Relaxed structures: TiW3

In TiW3, a fraction x of the W atoms was replaced by Ta. Every composition used one cell of 8 atoms with 6 of these sites, and the atoms and the lattice relaxed.

TiW3 (C2/m), relaxed in PBEsol (our DFT code):
{"group": "C2/m", "cell": {"a": 5.426, "b": 8.95, "c": 3.142, "beta": 125.37}, "sites": [["Ti", "2a", 0, 0, 0], ["W", "2b", 0, 0.5, 0], ["W", "4h", 0, 0.2551, 0.5]]}

TiW3 (C2/m), relaxed in BEEF-vdW (VASP):
{"group": "C2/m", "cell": {"a": 5.493, "b": 9.049, "c": 3.174, "beta": 125.28}, "sites": [["Ti", "2a", 0, 0, 0], ["W", "2b", 0, 0.5, 0], ["W", "4h", 0, 0.2551, 0.5]]}

TiW3 (C2/m), relaxed in r2SCAN (our DFT code):
{"group": "C2/m", "cell": {"a": 5.455, "b": 9.019, "c": 3.158, "beta": 125.34}, "sites": [["Ti", "2a", 0, 0, 0], ["W", "2b", 0, 0.5, 0], ["W", "4h", 0, 0.2562, 0.5]]}

TiW3 (C2/m), relaxed in HSE06 (our DFT code):
{"group": "C2/m", "cell": {"a": 5.427, "b": 9.051, "c": 3.153, "beta": 125.49}, "sites": [["Ti", "2a", 0, 0, 0], ["W", "2b", 0, 0.5, 0], ["W", "4h", 0, 0.2572, 0.5]]}

TiTa2W (C2), relaxed in PBEsol (our DFT code):
{"group": "C2", "cell": {"a": 5.592, "b": 9.102, "c": 3.211, "beta": 124.95}, "sites": [["Ta", "2a", 0, 0.511, 0], ["Ta", "2b", 0, 0.2519, 0.5], ["Ti", "2a", 0, 0.9885, 0], ["W", "2b", 0, 0.7486, 0.5]]}

TiTa2W (C2), relaxed in BEEF-vdW (VASP):
{"group": "C2", "cell": {"a": 5.66, "b": 9.212, "c": 3.253, "beta": 125.03}, "sites": [["Ta", "2a", 0, 0.5115, 0], ["Ta", "2b", 0, 0.2514, 0.5], ["Ti", "2a", 0, 0.9883, 0], ["W", "2b", 0, 0.7488, 0.5]]}

TiTa2W (C2), relaxed in r2SCAN (our DFT code):
{"group": "C2", "cell": {"a": 5.637, "b": 9.174, "c": 3.235, "beta": 125.0}, "sites": [["Ta", "2a", 0, 0.513, 0], ["Ta", "2b", 0, 0.2521, 0.5], ["Ti", "2a", 0, 0.9869, 0], ["W", "2b", 0, 0.7481, 0.5]]}

TiTa2W (C2), relaxed in HSE06 (our DFT code):
{"group": "C2", "cell": {"a": 5.642, "b": 9.183, "c": 3.233, "beta": 124.92}, "sites": [["Ta", "2a", 0, 0.4846, 0], ["Ta", "2b", 0, 0.7481, 0.5], ["Ti", "2a", 0, 0.0159, 0], ["W", "2b", 0, 0.2514, 0.5]]}

Ti2Ta5W (C2), relaxed in r2SCAN (our DFT code):
{"group": "C2", "cell": {"a": 5.678, "b": 9.192, "c": 5.668, "beta": 109.33}, "sites": [["Ta", "2a", 0, 0.5021, 0], ["Ta", "2a", 0, 0.9986, 0], ["Ta", "2b", 0, 0.0026, 0.5], ["Ta", "4c", 0.2386, 0.2583, 0.7468], ["Ti", "4c", 0.2343, 0.7415, 0.7405], ["W", "2b", 0, 0.4971, 0.5]]}

TiTa3 (C2/m), relaxed in PBEsol (our DFT code):
{"group": "C2/m", "cell": {"a": 5.66, "b": 9.18, "c": 3.27, "beta": 125.22}, "sites": [["Ta", "2b", 0, 0.5, 0], ["Ta", "4h", 0, 0.2525, 0.5], ["Ti", "2a", 0, 0, 0]]}

TiTa3 (C2/m), relaxed in BEEF-vdW (VASP):
{"group": "C2/m", "cell": {"a": 5.73, "b": 9.305, "c": 3.311, "beta": 125.19}, "sites": [["Ta", "2b", 0, 0.5, 0], ["Ta", "4h", 0, 0.2517, 0.5], ["Ti", "2a", 0, 0, 0]]}

TiTa3 (C2/m), relaxed in r2SCAN (our DFT code):
{"group": "C2/m", "cell": {"a": 5.708, "b": 9.249, "c": 3.297, "beta": 125.17}, "sites": [["Ta", "2b", 0, 0.5, 0], ["Ta", "4h", 0, 0.2532, 0.5], ["Ti", "2a", 0, 0, 0]]}
